Relaxed structures from a DFT study of interstitial B at the Lomer edge dislocation in Si (Fd-3m)

They can include metastable forms and reference structures, such as a clean host or a free molecule. Learned potentials proposed many of the starting structures, and made any amorphous part.

The defect in the dipole's cell (BSi560, charge +1), relaxed in r2SCAN:
561
Lattice="19.118 -19.3038 -1.9265 19.1181 19.3038 1.9234 0 0 15.3992" pbc="T T T"
Si 19.198 -17.251 -0.002
Si 21.215 -15.867 -0.003
Si 17.39 -15.843 -0.002
Si 15.895 -11.68 0
Si 19.627 -11.741 -0.003
Si 23.469 -11.733 -0.003
Si 12.109 -11.583 -0.011
Si 25.449 -10.369 -0.003
Si 10.208 -10.281 0.005
Si 14.038 -10.313 -0.012
Si 17.784 -10.318 -0.001
Si 21.551 -10.346 -0.003
Si 8.273 -6.469 0.002
Si 12.115 -6.469 0
Si 15.824 -6.311 0
Si 19.53 -6.195 -0.002
Si 23.397 -6.166 -0.003
Si 27.351 -6.034 -0.003
Si 31.275 -6.033 -0.003
Si 10.194 -5.236 0.001
Si 6.49 -5.021 0
Si 13.899 -5.021 -0.001
Si 17.577 -4.817 -0.001
Si 21.394 -4.808 -0.002
Si 25.29 -4.739 -0.003
Si 33.335 -4.736 -0.003
Si 29.313 -4.57 -0.002
Si 9.002 -1.244 0
Si 11.384 -1.244 0
Si 5.409 -0.765 0
Si 14.976 -0.765 -0.002
Si 1.538 -0.71 -0.001
Si 18.847 -0.713 -0.002
Si 22.716 -0.677 0.001
Si 35.901 -0.665 -0.005
Si 26.668 -0.537 -0.014
Si 31.959 -0.523 -0.018
Si 18.85 -18.593 1.923
Si 17.582 -14.487 1.923
Si 21.396 -14.497 1.922
Si 19.533 -13.107 1.923
Si 23.397 -13.135 1.922
Si 15.83 -12.993 1.924
Si 10.199 -9.004 1.93
Si 14.042 -9.024 1.916
Si 17.783 -8.984 1.924
Si 21.551 -8.955 1.922
Si 25.449 -8.933 1.922
Si 29.313 -8.925 1.922
Si 8.263 -7.747 1.924
Si 12.131 -7.743 1.925
Si 15.887 -7.633 1.92
Si 19.627 -7.562 1.923
Si 23.47 -7.568 1.922
Si 27.376 -7.482 1.922
Si 10.194 -3.992 1.926
Si 6.583 -3.721 1.925
Si 13.805 -3.72 1.924
Si 17.386 -3.463 1.924
Si 21.212 -3.44 1.924
Si 25.166 -3.336 1.918
Si 33.458 -3.331 1.916
Si 29.315 -3.104 1.92
Si 8.505 -2.477 1.925
Si 11.883 -2.478 1.925
Si 4.985 -2.098 1.925
Si 15.402 -2.097 1.923
Si 19.196 -2.056 1.924
Si 23.054 -2.026 1.926
Si 35.567 -2.017 1.92
Si 27.064 -1.884 1.919
Si 31.561 -1.877 1.914
Si 7.939 1.896 1.924
Si 12.448 1.895 1.924
Si 3.938 2.021 1.924
Si 16.449 2.021 1.923
Si 20.304 2.052 1.923
Si 24.099 2.098 1.925
Si 34.52 2.102 1.922
Si 27.617 2.478 1.931
Si 31.007 2.476 1.925
Si 10.193 3.111 1.924
Si 6.043 3.343 1.924
Si 14.343 3.343 1.924
Si 18.289 3.437 1.924
Si 22.113 3.458 1.925
Si 25.695 3.723 1.936
Si 32.925 3.727 1.921
Si 29.31 3.983 1.895
Si 8.258 7.484 1.923
Si 12.131 7.484 1.923
Si 16.038 7.57 1.923
Si 19.881 7.562 1.923
Si 23.61 7.629 1.931
Si 10.194 8.928 1.923
Si 14.057 8.936 1.923
Si 17.956 8.957 1.923
Si 21.721 8.99 1.925
Si 25.468 8.992 1.915
Si 23.682 12.994 1.925
Si 16.11 13.139 1.924
Si 19.975 13.111 1.924
Si 18.111 14.499 1.924
Si 21.928 14.487 1.924
Si 27.411 7.747 1.976
Si 19.202 -17.25 3.848
Si 21.217 -15.867 3.848
Si 17.393 -15.843 3.848
Si 15.896 -11.681 3.849
Si 19.63 -11.74 3.848
Si 23.47 -11.733 3.847
Si 12.125 -11.56 3.849
Si 25.45 -10.368 3.847
Si 14.049 -10.298 3.849
Si 17.785 -10.32 3.848
Si 21.553 -10.345 3.848
Si 12.119 -6.468 3.849
Si 15.819 -6.321 3.849
Si 19.529 -6.196 3.848
Si 23.398 -6.164 3.845
Si 27.351 -6.032 3.846
Si 31.275 -6.031 3.846
Si 10.194 -5.24 3.85
Si 6.491 -5.023 3.85
Si 13.901 -5.02 3.849
Si 17.573 -4.824 3.848
Si 21.393 -4.808 3.848
Si 25.291 -4.735 3.845
Si 33.333 -4.732 3.843
Si 29.313 -4.568 3.845
Si 9.003 -1.244 3.849
Si 11.385 -1.244 3.849
Si 5.411 -0.765 3.85
Si 14.975 -0.765 3.848
Si 1.541 -0.71 3.849
Si 18.846 -0.711 3.848
Si 22.719 -0.668 3.847
Si 35.904 -0.665 3.846
Si 26.664 -0.542 3.847
Si 31.964 -0.542 3.847
Si 7.545 0.545 3.849
Si 12.841 0.546 3.849
Si 3.604 0.668 3.849
Si 16.783 0.668 3.848
Si 20.655 0.709 3.848
Si 24.529 0.764 3.848
Si 34.098 0.768 3.846
Si 30.505 1.244 3.85
Si 10.194 4.573 3.849
Si 6.17 4.741 3.849
Si 14.217 4.74 3.849
Si 18.11 4.808 3.848
Si 21.925 4.816 3.849
Si 33.022 5.023 3.848
Si 29.319 5.234 3.832
Si 8.232 6.036 3.849
Si 12.155 6.036 3.849
Si 16.108 6.169 3.849
Si 19.973 6.196 3.849
Si 31.236 6.466 3.848
Si 17.956 10.349 3.848
Si 21.723 10.324 3.85
Si 25.466 10.283 3.843
Si 14.058 10.371 3.848
Si 16.037 11.736 3.848
Si 19.877 11.745 3.849
Si 23.62 11.673 3.845
Si 12.131 11.823 3.848
Si 22.118 15.842 3.849
Si 18.29 15.871 3.848
Si 20.308 17.25 3.848
Si 10.198 -10.29 3.85
Si 8.273 -6.473 3.85
Si 28.124 1.244 3.853
Si 25.603 5.027 3.855
Si 23.676 6.311 3.85
Si 27.397 6.457 3.873
Si 18.851 -18.594 5.773
Si 17.582 -14.487 5.773
Si 21.396 -14.497 5.773
Si 19.533 -13.107 5.773
Si 23.397 -13.135 5.772
Si 15.83 -12.993 5.773
Si 10.199 -9.004 5.77
Si 14.042 -9.024 5.781
Si 17.782 -8.985 5.773
Si 21.552 -8.954 5.772
Si 25.45 -8.932 5.772
Si 29.313 -8.924 5.772
Si 8.263 -7.747 5.776
Si 12.131 -7.743 5.774
Si 15.887 -7.633 5.778
Si 19.627 -7.563 5.772
Si 23.472 -7.566 5.772
Si 27.376 -7.48 5.772
Si 10.194 -3.992 5.773
Si 6.583 -3.721 5.774
Si 13.805 -3.72 5.774
Si 17.386 -3.463 5.771
Si 21.214 -3.436 5.772
Si 25.163 -3.34 5.771
Si 33.463 -3.339 5.772
Si 29.314 -3.108 5.771
Si 8.505 -2.477 5.774
Si 11.883 -2.478 5.774
Si 4.986 -2.098 5.774
Si 15.402 -2.097 5.773
Si 19.195 -2.056 5.772
Si 23.056 -2.02 5.772
Si 35.568 -2.018 5.771
Si 27.059 -1.894 5.771
Si 31.567 -1.893 5.772
Si 7.939 1.895 5.774
Si 12.448 1.895 5.774
Si 3.939 2.021 5.774
Si 16.448 2.021 5.773
Si 20.304 2.053 5.772
Si 24.1 2.097 5.772
Si 34.525 2.099 5.771
Si 27.624 2.482 5.772
Si 31.006 2.478 5.772
Si 10.193 3.111 5.774
Si 6.045 3.343 5.774
Si 14.342 3.343 5.774
Si 18.288 3.437 5.773
Si 22.114 3.459 5.773
Si 25.698 3.717 5.772
Si 32.928 3.721 5.772
Si 29.317 3.988 5.772
Si 8.258 7.484 5.774
Si 12.131 7.485 5.774
Si 16.036 7.571 5.774
Si 19.877 7.565 5.773
Si 23.609 7.626 5.773
Si 27.385 7.751 5.774
Si 10.194 8.928 5.774
Si 14.056 8.937 5.774
Si 17.953 8.959 5.774
Si 21.72 8.987 5.773
Si 25.457 9.005 5.774
Si 23.687 12.986 5.773
Si 16.109 13.142 5.771
Si 19.975 13.112 5.773
Si 18.11 14.501 5.773
Si 21.932 14.482 5.773
Si 19.199 -17.251 7.698
Si 21.215 -15.867 7.697
Si 17.39 -15.843 7.697
Si 15.895 -11.68 7.697
Si 19.627 -11.741 7.698
Si 23.469 -11.733 7.697
Si 12.108 -11.584 7.709
Si 25.449 -10.368 7.697
Si 10.207 -10.282 7.695
Si 14.037 -10.314 7.71
Si 17.784 -10.318 7.698
Si 21.551 -10.346 7.697
Si 8.273 -6.469 7.698
Si 12.115 -6.469 7.698
Si 15.824 -6.311 7.697
Si 19.53 -6.195 7.696
Si 23.398 -6.163 7.698
Si 27.352 -6.032 7.697
Si 31.274 -6.031 7.698
Si 10.194 -5.236 7.699
Si 6.489 -5.021 7.699
Si 13.899 -5.021 7.699
Si 17.577 -4.817 7.697
Si 21.394 -4.808 7.696
Si 25.291 -4.735 7.698
Si 33.333 -4.732 7.701
Si 29.313 -4.568 7.698
Si 9.003 -1.244 7.699
Si 11.384 -1.245 7.699
Si 5.411 -0.766 7.699
Si 14.975 -0.765 7.698
Si 1.542 -0.711 7.699
Si 18.845 -0.713 7.697
Si 22.719 -0.669 7.698
Si 35.905 -0.666 7.697
Si 26.664 -0.543 7.696
Si 31.964 -0.543 7.697
Si 7.545 0.545 7.699
Si 12.841 0.545 7.698
Si 3.604 0.668 7.699
Si 16.783 0.668 7.698
Si 20.654 0.708 7.696
Si 24.529 0.763 7.696
Si 34.098 0.768 7.696
Si 28.124 1.243 7.69
Si 30.505 1.244 7.695
Si 10.194 4.573 7.699
Si 6.17 4.741 7.699
Si 14.217 4.74 7.699
Si 18.11 4.808 7.698
Si 21.925 4.816 7.697
Si 25.603 5.026 7.689
Si 33.022 5.023 7.697
Si 29.319 5.233 7.713
Si 8.232 6.036 7.699
Si 12.155 6.036 7.699
Si 16.108 6.169 7.698
Si 19.973 6.196 7.698
Si 23.676 6.311 7.695
Si 27.397 6.456 7.674
Si 31.236 6.466 7.696
Si 21.722 10.325 7.696
Si 25.465 10.283 7.704
Si 14.057 10.373 7.698
Si 17.954 10.351 7.699
Si 16.034 11.741 7.699
Si 19.877 11.746 7.698
Si 23.619 11.674 7.701
Si 12.13 11.825 7.698
Si 22.119 15.842 7.697
Si 18.291 15.87 7.698
Si 20.31 17.249 7.697
Si 18.845 -18.594 9.623
Si 17.579 -14.489 9.624
Si 21.393 -14.497 9.623
Si 19.531 -13.108 9.623
Si 23.395 -13.136 9.622
Si 15.836 -12.988 9.623
Si 10.193 -9.004 9.619
Si 14.049 -9.01 9.621
Si 17.784 -8.983 9.622
Si 21.552 -8.955 9.622
Si 25.45 -8.933 9.622
Si 29.313 -8.925 9.622
Si 8.262 -7.742 9.623
Si 12.128 -7.744 9.623
Si 15.894 -7.623 9.622
Si 19.628 -7.561 9.622
Si 23.47 -7.568 9.621
Si 27.376 -7.481 9.621
Si 10.193 -3.991 9.624
Si 6.583 -3.72 9.625
Si 13.805 -3.721 9.624
Si 17.386 -3.462 9.622
Si 21.212 -3.44 9.621
Si 25.166 -3.336 9.625
Si 33.458 -3.331 9.627
Si 29.315 -3.104 9.623
Si 8.505 -2.476 9.624
Si 11.882 -2.477 9.624
Si 4.985 -2.098 9.625
Si 15.401 -2.097 9.623
Si 19.196 -2.055 9.622
Si 23.054 -2.026 9.618
Si 35.567 -2.017 9.623
Si 27.064 -1.885 9.624
Si 31.561 -1.877 9.63
Si 7.939 1.895 9.624
Si 12.448 1.895 9.623
Si 3.938 2.021 9.624
Si 16.449 2.021 9.623
Si 20.304 2.051 9.621
Si 24.098 2.097 9.619
Si 34.52 2.101 9.621
Si 27.616 2.477 9.611
Si 31.007 2.475 9.619
Si 10.193 3.111 9.624
Si 6.043 3.343 9.623
Si 14.343 3.343 9.623
Si 18.289 3.437 9.623
Si 22.113 3.457 9.62
Si 25.694 3.722 9.607
Si 32.925 3.727 9.623
Si 29.309 3.982 9.65
Si 8.258 7.484 9.623
Si 12.131 7.484 9.623
Si 16.038 7.571 9.623
Si 19.881 7.563 9.623
Si 23.61 7.629 9.615
Si 27.41 7.746 9.57
Si 10.194 8.928 9.623
Si 14.057 8.937 9.623
Si 17.955 8.958 9.624
Si 21.721 8.991 9.621
Si 25.467 8.992 9.632
Si 23.682 12.994 9.622
Si 16.108 13.143 9.626
Si 19.974 13.112 9.623
Si 18.11 14.501 9.624
Si 21.928 14.487 9.623
Si 19.171 -17.247 11.548
Si 21.199 -15.867 11.547
Si 17.352 -15.841 11.547
Si 15.899 -11.678 11.548
Si 19.629 -11.74 11.547
Si 23.47 -11.733 11.547
Si 12.131 -11.54 11.549
Si 25.449 -10.368 11.546
Si 10.199 -10.276 11.549
Si 14.059 -10.286 11.548
Si 17.787 -10.316 11.548
Si 21.553 -10.345 11.547
Si 8.273 -6.47 11.55
Si 12.114 -6.471 11.549
Si 15.823 -6.313 11.548
Si 19.529 -6.195 11.547
Si 23.397 -6.166 11.546
Si 27.351 -6.034 11.546
Si 31.275 -6.033 11.546
Si 10.194 -5.237 11.549
Si 6.49 -5.021 11.549
Si 13.898 -5.022 11.549
Si 17.576 -4.818 11.547
Si 21.394 -4.808 11.547
Si 25.289 -4.739 11.546
Si 33.335 -4.736 11.547
Si 29.313 -4.57 11.546
Si 9.002 -1.243 11.549
Si 11.384 -1.244 11.549
Si 5.409 -0.765 11.55
Si 14.976 -0.765 11.548
Si 18.847 -0.712 11.548
Si 22.716 -0.677 11.543
Si 35.901 -0.665 11.548
Si 7.544 0.545 11.549
Si 12.842 0.546 11.548
Si 3.601 0.668 11.549
Si 16.785 0.668 11.547
Si 20.658 0.708 11.545
Si 24.532 0.745 11.528
Si 34.092 0.768 11.546
Si 28.137 1.251 11.531
Si 10.194 4.573 11.548
Si 6.169 4.741 11.548
Si 14.219 4.74 11.548
Si 18.114 4.806 11.548
Si 21.932 4.811 11.546
Si 25.586 5.032 11.524
Si 33.03 5.027 11.55
Si 8.232 6.036 11.548
Si 12.156 6.036 11.548
Si 16.111 6.168 11.548
Si 19.979 6.195 11.549
Si 23.666 6.326 11.54
Si 27.44 6.465 11.522
Si 17.955 10.349 11.548
Si 21.722 10.324 11.546
Si 25.461 10.294 11.542
Si 14.057 10.371 11.548
Si 16.036 11.737 11.548
Si 19.877 11.744 11.548
Si 23.614 11.68 11.545
Si 12.131 11.823 11.548
Si 22.118 15.843 11.549
Si 18.29 15.871 11.549
Si 20.308 17.251 11.549
Si 1.538 -0.709 11.55
Si 26.668 -0.537 11.558
Si 31.959 -0.523 11.561
Si 30.508 1.279 11.563
Si 31.235 6.458 11.575
Si 29.395 5.096 11.674
Si 18.845 -18.594 13.473
Si 17.579 -14.489 13.471
Si 21.393 -14.497 13.471
Si 19.531 -13.108 13.471
Si 23.395 -13.136 13.471
Si 15.836 -12.987 13.474
Si 10.193 -9.004 13.479
Si 14.049 -9.01 13.476
Si 17.784 -8.983 13.474
Si 21.552 -8.955 13.472
Si 25.45 -8.933 13.471
Si 29.313 -8.926 13.471
Si 8.262 -7.742 13.476
Si 12.128 -7.744 13.475
Si 15.894 -7.623 13.475
Si 19.628 -7.561 13.472
Si 23.47 -7.568 13.471
Si 27.376 -7.482 13.471
Si 10.193 -3.991 13.474
Si 6.583 -3.721 13.474
Si 13.805 -3.721 13.473
Si 17.386 -3.462 13.472
Si 21.213 -3.439 13.472
Si 25.162 -3.342 13.471
Si 33.463 -3.339 13.472
Si 29.316 -3.11 13.471
Si 8.505 -2.476 13.474
Si 11.882 -2.477 13.474
Si 4.985 -2.098 13.474
Si 15.401 -2.098 13.472
Si 19.196 -2.056 13.472
Si 23.055 -2.024 13.472
Si 35.568 -2.019 13.471
Si 27.061 -1.898 13.471
Si 31.567 -1.89 13.471
Si 7.935 1.896 13.474
Si 12.45 1.895 13.473
Si 3.927 2.022 13.474
Si 16.457 2.021 13.473
Si 24.097 2.028 13.472
Si 20.325 2.051 13.472
Si 34.463 2.105 13.471
Si 27.784 2.52 13.471
Si 30.836 2.626 13.472
Si 10.193 3.112 13.473
Si 6.038 3.343 13.473
Si 14.347 3.343 13.473
Si 18.301 3.437 13.473
Si 22.14 3.459 13.473
Si 25.683 3.683 13.471
Si 32.859 3.734 13.472
B 29.327 3.947 13.472
Si 27.666 5.018 13.473
Si 8.258 7.484 13.473
Si 12.131 7.484 13.473
Si 16.037 7.57 13.473
Si 19.878 7.564 13.473
Si 23.606 7.63 13.472
Si 27.378 7.775 13.473
Si 10.194 8.928 13.473
Si 14.057 8.936 13.473
Si 17.954 8.958 13.473
Si 21.717 8.991 13.473
Si 25.445 9.022 13.473
Si 23.684 12.99 13.473
Si 16.11 13.139 13.473
Si 19.976 13.111 13.473
Si 18.111 14.499 13.473
Si 21.93 14.485 13.473
Si 29.396 5.096 15.27
Si 7.544 0.545 15.399
Si 12.842 0.545 15.398
Si 3.601 0.668 15.399
Si 16.785 0.668 15.397
Si 20.658 0.707 15.399
Si 24.532 0.746 15.416
Si 34.092 0.768 15.397
Si 28.137 1.251 15.411
Si 30.508 1.279 15.38
Si 10.194 4.573 15.398
Si 6.169 4.741 15.398
Si 14.22 4.74 15.398
Si 18.114 4.807 15.397
Si 21.933 4.811 15.399
Si 25.587 5.033 15.418
Si 33.03 5.027 15.394
Si 8.232 6.036 15.398
Si 12.156 6.036 15.398
Si 16.111 6.168 15.398
Si 19.979 6.195 15.396
Si 23.666 6.326 15.404
Si 27.441 6.466 15.424
Si 31.235 6.458 15.369
Si 17.955 10.349 15.398
Si 21.722 10.324 15.399
Si 25.462 10.294 15.404
Si 14.058 10.371 15.398
Si 16.036 11.737 15.398
Si 19.877 11.744 15.398
Si 23.614 11.679 15.4
Si 12.13 11.823 15.398
Si 22.118 15.842 15.398
Si 18.291 15.869 15.398
Si 20.308 17.249 15.397
